Relaxed structures: P42/mnm CoGa3(111) on P63/mmc Cd(0001)

1 cell of CoGa3(111) on 9 of Cd(0001), with [10-1] along [11-20]; the film is strained by +2.6% and +0.5% in the plane and −0.8% along its normal. The learned potential PET-MAD placed the film on the substrate, for up to three pairs of terminations. DFT then relaxed up to 6 Å on each side of the interface, with the rest of the substrate held and the rest of the film rigid, and the same atoms of each slab alone.

The interface (45 Cd, 16 Co and 48 Ga atoms), relaxed in r2SCAN+rVV10:
109
Lattice="8.9427 0 0 -4.4714 7.7446 0 0 0 40.32" pbc="T T F"
Cd 1.486 0.86 6.875
Cd 4.467 0.86 6.875
Cd 7.448 0.86 6.875
Cd -0.005 3.441 6.875
Cd 2.976 3.441 6.875
Cd 5.957 3.441 6.875
Cd -1.495 6.023 6.875
Cd 1.486 6.023 6.875
Cd 4.467 6.023 6.875
Cd -0.003 1.722 9.688
Cd 2.978 1.722 9.688
Cd 5.959 1.722 9.688
Cd -1.493 4.304 9.688
Cd 1.488 4.304 9.688
Cd 4.468 4.304 9.688
Cd -2.984 6.885 9.688
Cd -0.003 6.885 9.688
Cd 2.978 6.885 9.688
Cd 1.49 0.861 12.41
Cd 4.471 0.861 12.41
Cd 7.452 0.861 12.41
Cd 0 3.442 12.41
Cd 2.981 3.442 12.41
Cd 5.962 3.442 12.41
Cd -1.49 6.024 12.41
Cd 1.49 6.024 12.41
Cd 4.471 6.024 12.41
Cd -0.034 1.7 15.013
Cd -1.512 4.284 15.014
Cd 1.556 4.358 15.038
Cd -3.023 6.87 15.01
Cd 0.103 6.89 15.042
Cd 3.031 1.74 15.068
Cd 6.016 1.732 15.37
Cd 4.517 4.328 15.399
Cd 3 6.89 15.795
Cd 1.298 0.754 17.496
Cd -0.068 3.429 17.512
Cd -1.521 5.991 17.489
Cd 4.349 0.833 17.776
Cd 2.885 3.352 17.774
Cd 6.081 3.54 18.251
Cd 7.186 0.776 18.421
Cd 4.237 5.856 18.446
Cd 1.265 5.905 18.555
Ga 0.288 1.797 19.942
Ga -2.777 7.108 19.945
Co 2.655 1.542 20.019
Ga 4.669 2.68 20.447
Ga 2.055 3.806 20.481
Ga -0.164 7.631 20.485
Co 7.118 2.535 20.684
Ga -0.801 4.724 20.706
Co 5.715 4.912 20.706
Co 1.199 5.868 21.319
Ga 6.768 0.332 21.468
Ga 3.649 5.728 21.478
Ga 2.289 1.336 22.275
Ga -0.372 2.386 22.465
Ga -2.584 6.234 22.475
Ga 6.033 3.494 22.603
Ga 1.45 4.445 23.242
Ga 0.095 6.785 23.248
Co 2.564 6.665 23.518
Ga 0.084 0.066 23.98
Ga 6.299 1.079 24.17
Co 1.138 2.285 24.217
Ga 4.065 4.942 24.175
Co -1.928 7.626 24.202
Ga 3.573 2.09 24.499
Co 5.578 3.234 24.874
Ga -0.905 3.146 25.098
Ga -2.277 5.456 25.122
Ga 2.153 6.446 25.819
Ga 1.79 3.625 25.995
Ga -0.45 7.511 25.994
Ga 1.412 0.805 26.164
Ga 5.849 1.809 26.868
Ga 4.484 4.13 26.883
Co -2.002 4.022 27.098
Ga -0.004 5.16 27.551
Ga -0.491 2.318 27.778
Co 2.44 4.986 27.768
Ga -2.732 6.184 27.779
Co 1.04 7.384 27.78
Ga 3.479 7.215 27.998
Co 1.018 0.607 28.46
Ga 3.469 0.434 28.798
Ga 2.087 2.821 28.799
Ga 6.598 3.825 29.387
Ga 6.104 1.021 29.537
Ga 3.935 4.812 29.521
Ga 1.357 5.951 29.712
Ga -0.118 1.546 30.431
Ga -3.209 6.9 30.428
Co 2.343 1.375 30.757
Co 6.772 2.382 31.267
Ga 4.346 2.533 31.278
Co 5.432 4.705 31.267
Ga 1.605 3.487 31.663
Ga -1.012 4.594 31.687
Ga -0.665 7.427 31.659
Co 1.035 5.782 31.928
Ga 3.384 5.571 32.142
Ga 6.487 0.18 32.159
Ga 1.318 0.783 32.867
Ga -0.725 2.151 33.207
Ga -2.978 6.073 33.204
Ga 6.018 3.496 33.517

The strained slab of P42/mnm CoGa3(111) alone (16 Co and 48 Ga atoms), relaxed in r2SCAN+rVV10:
64
Lattice="8.9427 0 0 -4.4714 7.7446 0 0 0 26.88" pbc="T T F"
Ga 0.195 1.79 6.581
Ga -2.85 7.027 6.585
Co 2.537 1.461 6.813
Ga 4.661 2.707 6.893
Ga -0.178 7.614 7.031
Ga 2.025 3.782 7.055
Ga -0.768 4.723 7.315
Co 7.096 2.572 7.494
Co 5.777 4.869 7.493
Ga 6.752 0.315 8.038
Ga 3.641 5.68 8.033
Co 1.205 5.87 8.025
Ga 2.272 1.322 9.014
Ga -0.301 2.458 9.16
Ga -2.468 6.258 9.155
Ga 5.925 3.431 9.326
Ga 1.508 4.439 9.922
Ga 0.127 6.819 9.941
Co 2.579 6.66 10.231
Ga 0.1 0.057 10.689
Ga 6.353 1.083 10.857
Ga 4.103 4.966 10.858
Co 1.152 2.282 10.963
Co -1.919 7.623 10.956
Ga 3.574 2.078 11.263
Co 5.58 3.226 11.608
Ga -0.896 3.14 11.829
Ga -2.269 5.45 11.853
Ga 2.161 6.441 12.55
Ga 1.798 3.619 12.726
Ga -0.441 7.505 12.725
Ga 1.421 0.799 12.895
Ga 5.857 1.804 13.6
Ga 4.492 4.124 13.614
Co -1.993 4.016 13.829
Ga 0.005 5.155 14.283
Ga -0.482 2.313 14.509
Co 2.449 4.98 14.499
Ga -2.724 6.178 14.51
Co 1.048 7.379 14.512
Ga 3.488 7.209 14.73
Co 1.026 0.601 15.191
Ga 3.477 0.428 15.529
Ga 2.095 2.816 15.531
Ga 6.606 3.819 16.118
Ga 6.112 1.015 16.269
Ga 3.943 4.807 16.253
Ga 1.366 5.945 16.443
Ga -0.11 1.54 17.162
Ga -3.2 6.894 17.159
Co 2.351 1.37 17.488
Co 6.78 2.376 17.999
Ga 4.354 2.528 18.009
Co 5.44 4.699 17.998
Ga 1.614 3.482 18.395
Ga -1.004 4.588 18.418
Ga -0.657 7.421 18.391
Co 1.044 5.777 18.66
Ga 6.496 0.174 18.89
Ga 3.392 5.566 18.874
Ga 1.326 0.777 19.598
Ga -0.717 2.146 19.939
Ga -2.97 6.067 19.936
Ga 6.026 3.49 20.249

The interface (45 Cd, 16 Co and 48 Ga atoms), relaxed in r2SCAN+rVV10:
109
Lattice="8.9427 0 0 -4.4714 7.7446 0 0 0 40.32" pbc="T T F"
Cd 1.486 0.86 7.001
Cd 4.467 0.86 7.001
Cd 7.448 0.86 7.001
Cd -0.005 3.441 7.001
Cd 2.976 3.441 7.001
Cd 5.957 3.441 7.001
Cd -1.495 6.023 7.001
Cd 1.486 6.023 7.001
Cd 4.467 6.023 7.001
Cd -0.003 1.722 9.813
Cd 2.978 1.722 9.813
Cd 5.959 1.722 9.813
Cd -1.493 4.304 9.813
Cd 1.488 4.304 9.813
Cd 4.468 4.304 9.813
Cd -2.984 6.885 9.813
Cd -0.003 6.885 9.813
Cd 2.978 6.885 9.813
Cd 1.49 0.861 12.536
Cd 4.471 0.861 12.536
Cd 7.452 0.861 12.536
Cd 0 3.442 12.536
Cd 2.981 3.442 12.536
Cd 5.962 3.442 12.536
Cd -1.49 6.024 12.536
Cd 1.49 6.024 12.536
Cd 4.471 6.024 12.536
Cd 6.001 1.772 15.135
Cd 4.571 4.303 15.141
Cd 2.999 1.724 15.219
Cd 0.04 1.759 15.19
Cd 1.414 4.308 15.232
Cd -0.012 6.816 15.242
Cd -2.907 6.894 15.206
Cd 2.989 6.873 15.278
Cd -1.456 4.321 16.065
Cd 4.306 0.744 17.68
Cd 7.542 1.158 17.678
Cd 2.827 3.37 17.651
Cd 4.787 5.946 17.683
Cd 1.544 6.067 18.057
Cd 1.385 0.784 18.542
Cd 5.951 3.434 18.546
Cd -1.339 6.06 18.809
Cd 0.155 3.537 18.852
Ga 5.727 0.925 20.032
Ga 3.597 4.495 20.041
Ga 3.633 7.284 19.963
Ga 3.286 1.904 20.276
Ga 7.338 2.734 21.145
Co -0.532 4.877 21.246
Ga 6.026 5.032 21.153
Ga 1.512 6.042 21.533
Ga 1.092 3.226 21.735
Ga -1.144 7.101 21.732
Co 7.051 0.508 21.964
Co 3.952 5.863 21.953
Ga 0.552 0.324 22.123
Co 2.549 1.487 22.523
Ga 4.99 1.27 22.861
Ga 3.621 3.693 22.851
Ga -0.868 4.677 23.53
Ga 7.71 1.841 23.737
Ga 5.438 5.793 23.74
Ga 2.792 6.784 23.865
Ga 2.785 0.05 24.525
Ga 1.429 2.389 24.534
Co 3.878 2.254 24.812
Ga 5.892 3.412 25.226
Ga 5.406 0.554 25.498
Co -0.606 3.221 25.488
Ga 3.164 4.419 25.499
Co -2.006 5.62 25.501
Ga 0.433 5.45 25.718
Co 2.44 6.583 26.174
Ga 8 1.057 26.407
Ga 4.901 6.492 26.383
Ga 3.487 2.048 27.105
Ga 0.884 3.112 27.279
Ga -1.348 6.971 27.281
Ga -1.725 4.15 27.45
Ga 2.712 5.155 28.154
Ga 1.346 7.475 28.169
Co 3.804 7.368 28.383
Ga 1.324 0.771 28.788
Co 3.759 0.574 29.034
Co 2.366 2.975 29.041
Ga 7.525 1.774 29.124
Ga 5.302 5.645 29.111
Ga 4.819 2.782 29.331
Co -2.129 3.941 29.751
Ga 0.323 3.762 30.068
Ga -1.07 6.158 30.07
Ga 3.465 7.168 30.655
Ga 5.258 0.421 30.797
Ga 2.996 4.342 30.804
Ga 2.612 1.507 30.988
Ga 7.101 2.528 31.926
Ga 5.733 4.898 31.925
Co -0.769 4.727 31.985
Co 6.76 0.273 32.497
Co 3.611 5.731 32.495
Ga 1.213 5.87 32.621
Ga 0.637 3.006 32.92
Ga -1.564 6.806 32.922
Ga 0.25 0.15 33.056
Co 2.361 1.373 33.216
Ga 4.734 1.118 33.367
Ga 3.328 3.558 33.38

The strained slab of P42/mnm CoGa3(111) alone (16 Co and 48 Ga atoms), relaxed in r2SCAN+rVV10:
64
Lattice="8.9427 0 0 -4.4714 7.7446 0 0 0 26.88" pbc="T T F"
Ga 3.249 7.039 6.735
Ga 5.62 0.646 6.895
Ga 3.357 4.543 6.902
Ga 3.717 2.144 7.244
Ga 7.318 2.698 7.995
Ga 5.997 4.985 8.012
Co -0.596 4.818 8.211
Ga 1.08 3.167 8.422
Ga -1.175 7.104 8.408
Ga 1.424 5.977 8.571
Co 7.069 0.486 8.834
Co 3.961 5.892 8.831
Ga 0.551 0.335 8.869
Co 2.577 1.493 9.298
Ga 5.018 1.286 9.719
Ga 3.631 3.713 9.717
Ga -0.894 4.652 10.428
Ga 7.754 1.84 10.59
Ga 5.483 5.812 10.582
Ga 2.807 6.786 10.749
Ga 2.814 0.043 11.331
Ga 1.442 2.389 11.346
Co 3.88 2.249 11.666
Ga 5.898 3.407 12.1
Ga 5.414 0.552 12.371
Co -0.597 3.22 12.361
Ga 3.173 4.417 12.372
Co -1.998 5.618 12.374
Ga 0.442 5.449 12.591
Co 2.449 6.581 13.047
Ga 8.008 1.055 13.28
Ga 4.909 6.49 13.257
Ga 3.495 2.046 13.978
Ga 0.893 3.11 14.152
Ga -1.339 6.969 14.154
Ga -1.717 4.149 14.323
Ga 2.72 5.153 15.027
Ga 1.355 7.474 15.041
Co 3.812 7.366 15.256
Ga 1.332 0.77 15.661
Co 3.768 0.572 15.907
Co 2.374 2.973 15.914
Ga 7.534 1.772 15.997
Ga 5.311 5.643 15.984
Ga 4.827 2.78 16.204
Co -2.121 3.939 16.624
Ga 0.332 3.76 16.941
Ga -1.062 6.156 16.944
Ga 3.473 7.166 17.528
Ga 5.267 0.42 17.67
Ga 3.005 4.34 17.677
Ga 2.62 1.505 17.862
Ga 7.11 2.526 18.799
Ga 5.742 4.896 18.798
Co -0.761 4.725 18.858
Co 6.769 0.271 19.37
Co 3.619 5.729 19.368
Ga 1.221 5.868 19.494
Ga 0.646 3.004 19.793
Ga -1.555 6.805 19.795
Ga 0.259 0.148 19.929
Co 2.369 1.372 20.089
Ga 4.743 1.116 20.24
Ga 3.336 3.556 20.253

The interface (45 Cd, 16 Co and 48 Ga atoms), relaxed in r2SCAN+rVV10:
109
Lattice="8.9427 0 0 -4.4714 7.7446 0 0 0 40.32" pbc="T T F"
Cd 1.486 0.86 6.724
Cd 4.467 0.86 6.724
Cd 7.448 0.86 6.724
Cd -0.005 3.441 6.724
Cd 2.976 3.441 6.724
Cd 5.957 3.441 6.724
Cd -1.495 6.023 6.724
Cd 1.486 6.023 6.724
Cd 4.467 6.023 6.724
Cd -0.003 1.722 9.537
Cd 2.978 1.722 9.537
Cd 5.959 1.722 9.537
Cd -1.493 4.304 9.537
Cd 1.488 4.304 9.537
Cd 4.468 4.304 9.537
Cd -2.984 6.885 9.537
Cd -0.003 6.885 9.537
Cd 2.978 6.885 9.537
Cd 1.49 0.861 12.259
Cd 4.471 0.861 12.259
Cd 7.452 0.861 12.259
Cd 0 3.442 12.259
Cd 2.981 3.442 12.259
Cd 5.962 3.442 12.259
Cd -1.49 6.024 12.259
Cd 1.49 6.024 12.259
Cd 4.471 6.024 12.259
Cd 0.011 1.768 14.778
Cd 2.934 6.958 14.783
Cd 2.994 1.781 14.917
Cd -1.435 4.304 14.881
Cd 4.493 4.254 14.901
Cd -3.002 6.84 14.9
Cd 0.087 6.958 14.904
Cd 6.002 1.771 15.562
Cd 1.495 4.38 15.668
Cd 1.303 0.792 17.33
Cd 3.789 5.798 17.315
Cd -1.237 5.921 17.331
Cd -0.825 2.77 17.45
Cd 4.22 0.878 17.727
Cd 2.246 3.442 18.319
Cd 5.332 3.485 18.335
Cd 7.95 0.363 19.043
Cd 1.193 6.294 18.984
Ga -3.072 6.375 19.305
Ga -0.934 4.376 19.6
Ga 2.211 1.052 20.355
Ga 4.973 0.983 20.467
Co 3.624 2.97 20.618
Ga 3.575 5.383 20.865
Ga 1.408 3.632 21.139
Ga 5.826 3.594 21.181
Co -3.918 7.361 21.3
Co 2.25 7.393 21.317
Ga -0.818 1.643 21.513
Co -0.842 3.967 21.922
Ga 0.51 6.035 22.12
Ga -2.214 5.988 22.156
Ga 3.625 2.61 22.888
Ga 1.41 0.852 23.051
Ga 5.89 0.891 23.065
Ga 3.637 6.896 23.217
Ga 0.511 3.446 23.88
Ga 6.733 3.468 23.883
Co -0.827 5.511 24.154
Ga 3.637 0.079 24.584
Co 2.239 2.098 24.824
Co 5.024 2.099 24.843
Ga -3.073 5.982 24.818
Ga 1.412 5.96 24.807
Ga 3.631 4.105 25.115
Co 3.639 6.414 25.511
Ga 6.733 0.721 25.745
Ga 0.476 0.755 25.721
Ga -0.853 5.053 26.442
Ga 1.409 3.328 26.618
Ga 5.867 3.332 26.617
Ga 3.663 1.591 26.787
Ga 2.319 5.913 27.506
Ga 5.011 5.935 27.491
Co 8.112 0.243 27.721
Ga -0.817 2.543 28.175
Ga 1.415 0.692 28.378
Ga 5.878 0.683 28.417
Co -2.223 4.54 28.392
Co 0.563 4.55 28.372
Ga -0.832 6.558 28.67
Co 3.649 1.133 29.085
Ga 2.254 3.17 29.415
Ga 5.025 3.176 29.433
Ga 3.661 7.578 30.002
Ga 1.458 5.748 30.131
Ga -3.093 5.735 30.177
Ga -0.81 4.051 30.34
Ga 2.267 0.628 31.019
Ga 5.016 0.612 31.111
Co 3.62 2.699 31.35
Co 2.297 7.002 31.825
Ga 3.602 5.009 31.939
Co -3.957 6.997 31.901
Ga 1.406 3.05 32.301
Ga 5.839 3.023 32.328
Ga 8.013 1.287 32.421
Co -0.839 3.724 32.563
Ga 0.529 5.704 32.713
Ga -2.256 5.587 32.808
Ga 3.773 1.61 33.501
Ga 1.536 0.422 33.637

The strained slab of P42/mnm CoGa3(111) alone (16 Co and 48 Ga atoms), relaxed in r2SCAN+rVV10:
64
Lattice="8.9427 0 0 -4.4714 7.7446 0 0 0 28" pbc="T T F"
Ga -0.655 5.12 7.024
Ga -2.988 6.149 6.977
Ga 5.034 1.024 7.845
Ga 2.202 1.094 7.79
Co 3.606 2.96 8.044
Ga 1.373 3.688 8.24
Ga 3.488 5.425 8.17
Ga 5.855 3.673 8.257
Ga -0.871 1.664 8.64
Co -3.943 7.434 8.681
Co 2.273 7.434 8.782
Co -0.845 3.988 9.218
Ga 0.524 6.066 9.465
Ga -2.24 6.021 9.599
Ga 3.647 2.658 10.264
Ga 1.349 0.974 10.406
Ga 5.925 0.97 10.448
Ga 3.668 6.873 10.589
Ga 0.537 3.513 11.147
Ga 6.707 3.525 11.161
Co -0.826 5.547 11.524
Ga 3.619 0.117 11.962
Co 2.238 2.142 12.196
Co 5.029 2.14 12.218
Ga -3.07 6.016 12.195
Ga 1.412 6.001 12.155
Ga 3.632 4.133 12.52
Co 3.641 6.447 12.886
Ga 0.479 0.788 13.096
Ga 6.735 0.754 13.12
Ga -0.851 5.086 13.817
Ga 1.411 3.361 13.993
Ga 5.869 3.364 13.991
Ga 3.665 1.624 14.162
Ga 2.321 5.946 14.881
Ga 5.013 5.968 14.866
Co 8.114 0.276 15.095
Ga -0.815 2.575 15.549
Co 0.565 4.583 15.747
Ga 1.417 0.725 15.753
Ga 5.88 0.716 15.792
Co -2.221 4.573 15.767
Ga -0.83 6.591 16.045
Co 3.651 1.166 16.459
Ga 2.256 3.203 16.79
Ga 5.027 3.209 16.808
Ga 3.663 7.611 17.377
Ga 1.461 5.781 17.506
Ga -3.091 5.768 17.552
Ga -0.808 4.084 17.715
Ga 2.269 0.661 18.393
Ga 5.019 0.645 18.486
Co 3.623 2.732 18.725
Co 2.299 7.035 19.199
Ga 3.604 5.042 19.314
Co -3.954 7.029 19.275
Ga 1.408 3.082 19.676
Ga 5.841 3.056 19.702
Ga 8.015 1.319 19.795
Co -0.837 3.756 19.937
Ga 0.531 5.737 20.088
Ga -2.254 5.62 20.183
Ga 3.775 1.642 20.875
Ga 1.538 0.455 21.011
